Relaxed crystal structures

TiBeB (P-6m2), no spin, relaxed in r2SCAN:
{"group": "P-6m2", "cell": {"a": 3.267, "c": 3.152}, "sites": [["Ti", "1a", 0, 0, 0], ["Be", "1d", "1/3", "2/3", 0.5], ["B", "1f", "2/3", "1/3", 0.5]]}

TiBeB (P63/mmc), no spin, relaxed in r2SCAN:
{"group": "P6_3/mmc", "cell": {"a": 3.297, "c": 6.161}, "sites": [["Ti", "2a", 0, 0, 0], ["Be", "2c", "1/3", "2/3", 0.25], ["B", "2d", "1/3", "2/3", 0.75]]}

ZrBeB (P-6m2), relaxed in PBEsol:
{"group": "P-6m2", "cell": {"a": 3.395, "c": 3.451}, "sites": [["Zr", "1a", 0, 0, 0], ["Be", "1d", "1/3", "2/3", 0.5], ["B", "1f", "2/3", "1/3", 0.5]]}

WBeB (P-6m2), relaxed in PBEsol:
{"group": "P-6m2", "cell": {"a": 3.209, "c": 3.079}, "sites": [["W", "1a", 0, 0, 0], ["Be", "1d", "1/3", "2/3", 0.5], ["B", "1f", "2/3", "1/3", 0.5]]}

WBeB (P-6m2), relaxed in r2SCAN:
{"group": "P-6m2", "cell": {"a": 3.214, "c": 3.095}, "sites": [["W", "1a", 0, 0, 0], ["Be", "1d", "1/3", "2/3", 0.5], ["B", "1f", "2/3", "1/3", 0.5]]}

WBeB (P63/mmc), relaxed in r2SCAN:
{"group": "P6_3/mmc", "cell": {"a": 3.214, "c": 6.188}, "sites": [["W", "2a", 0, 0, 0], ["Be", "2c", "1/3", "2/3", 0.25], ["B", "2d", "1/3", "2/3", 0.75]]}

MoBeB (P63/mmc), relaxed in PBEsol:
{"group": "P6_3/mmc", "cell": {"a": 3.218, "c": 6.119}, "sites": [["Mo", "2a", 0, 0, 0], ["Be", "2c", "1/3", "2/3", 0.25], ["B", "2d", "1/3", "2/3", 0.75]]}

MoBeB (Pmmm), relaxed in r2SCAN:
{"group": "Pmmm", "cell": {"a": 3.241, "b": 5.561, "c": 3.092}, "sites": [["Mo", "1b", 0.5, 0, 0], ["Mo", "1e", 0, 0.5, 0], ["B", "2n", 0, 0.1596, 0.5], ["Be", "2p", 0.5, 0.327, 0.5]]}

MoBeB (Cmcm), relaxed in r2SCAN:
{"group": "Cmcm", "cell": {"a": 3.061, "b": 13.259, "c": 3.004}, "sites": [["Mo", "4c", 0, 0.4084, 0.25], ["Be", "4c", 0, 0.2045, 0.25], ["B", "4c", 0, 0.04, 0.25]]}
